Relaxed point defects in Ta2Ni2Mg2O9 (Pbcn)

Each is one defect in a periodic cell, named by the atoms that it adds and removes. Nearby atoms may have rearranged, and its site needn't be the most stable one. Unless it was free, the lattice is the bulk crystal's, which may come from another functional.

One O vacancy (Mg16Ni16O71Ta16), relaxed in r2SCAN+U:
119
Lattice="8.7996 -5.101 0 17.5993 0 0 0 0 14.3524" pbc="T T T"
Mg 11.754 -5.074 0.03
Mg 20.559 -5.074 0.034
Mg 7.337 -2.532 0.037
Mg 10.241 -2.517 0.029
Mg 19.058 -2.537 0.01
O 19.062 -4.266 1.044
O 11.743 -1.712 1.042
O 10.264 -4.254 1.064
O 20.523 -1.715 1.057
O 13.251 -4.238 1.229
O 22.069 -4.24 1.237
O 8.763 -1.698 1.243
O 17.548 -1.711 1.228
O 5.818 -1.64 1.329
O 7.384 -4.191 1.434
O 16.143 -4.215 1.386
O 14.66 -1.66 1.393
Ta 12.987 -2.562 2.094
Ta 21.826 -2.531 2.068
Ta 0.205 -0.038 2.059
Ta 9.001 -0.006 2.082
Ni 23.433 -5.081 2.695
Ni 16.133 -2.552 2.706
Ni 5.859 -0.016 2.695
Ni 7.56 -2.661 2.844
O 17.6 -3.618 3.588
O 5.732 -3.279 3.602
O 11.868 -3.279 3.574
O 14.477 -3.299 3.596
O 20.722 -3.299 3.58
O 4.399 -1.074 3.583
O 13.201 -1.074 3.593
O 7.516 -0.761 3.6
O 10.084 -0.761 3.576
O 1.276 -0.687 3.592
O 16.325 -0.687 3.584
Ni 10.04 -2.661 4.332
Ni 11.766 -5.081 4.481
Ni 19.067 -2.552 4.471
Ni 11.741 -0.016 4.481
Ta 4.613 -2.562 5.082
Ta 13.373 -2.531 5.108
Ta 8.599 -0.006 5.094
Ta 17.396 -0.038 5.117
O 10.216 -4.191 5.742
O 19.056 -4.215 5.79
O 2.94 -1.66 5.782
O 11.782 -1.64 5.847
O 13.13 -4.24 5.939
O 21.949 -4.238 5.947
O 8.837 -1.698 5.933
O 17.651 -1.711 5.949
O 16.138 -4.266 6.132
O 24.935 -4.254 6.112
O 5.857 -1.712 6.134
O 14.677 -1.714 6.119
Mg 14.641 -5.074 7.142
Mg 23.445 -5.074 7.146
Mg 7.359 -2.517 7.147
Mg 10.263 -2.532 7.139
Mg 19.045 -2.562 7.208
Mg 16.141 -2.537 7.166
Mg 2.976 -0.014 7.212
Mg 11.771 -0.002 7.208
O 11.728 -3.36 8.208
O 20.539 -3.361 8.224
O 1.46 -0.804 8.203
O 10.262 -0.809 8.211
O 8.748 -3.381 8.4
O 17.542 -3.381 8.415
O 4.461 -0.831 8.415
O 13.266 -0.831 8.419
O 14.65 -3.407 8.554
O 23.457 -3.408 8.558
O 7.346 -0.855 8.559
O 16.149 -0.854 8.554
Ta 9.007 -5.063 9.254
Ta 17.807 -5.076 9.257
Ta 12.986 -2.525 9.254
Ta 21.8 -2.524 9.262
Ni 14.647 -5.076 9.872
Ni 23.447 -5.08 9.872
Ni 7.356 -2.526 9.87
Ni 16.156 -2.524 9.879
O 7.504 -4.328 10.774
O 10.096 -4.328 10.754
O 16.301 -4.331 10.777
O 18.898 -4.331 10.751
O 13.196 -3.995 10.759
O 22.003 -3.995 10.769
O 3.104 -1.782 10.752
O 5.7 -1.78 10.778
O 11.9 -1.78 10.75
O 14.496 -1.782 10.777
O 8.8 -1.445 10.764
O 17.6 -1.44 10.764
Ni 19.043 -2.524 11.649
Ni 11.752 -5.08 11.656
Ni 20.552 -5.076 11.657
Ni 10.244 -2.526 11.658
Ta 17.392 -5.075 12.271
Ta 26.192 -5.063 12.274
Ta 4.614 -2.525 12.274
Ta 13.4 -2.524 12.266
O 11.742 -3.408 12.97
O 20.55 -3.406 12.975
O 10.254 -0.855 12.969
O 19.05 -0.854 12.975
O 8.853 -3.381 13.128
O 17.657 -3.381 13.113
O 4.334 -0.831 13.109
O 13.139 -0.831 13.113
O 5.872 -3.36 13.32
O 14.661 -3.361 13.305
O 7.338 -0.809 13.317
O 16.14 -0.804 13.325
Mg 16.155 -2.562 14.321
Mg 5.829 -0.002 14.321
Mg 14.624 -0.014 14.316
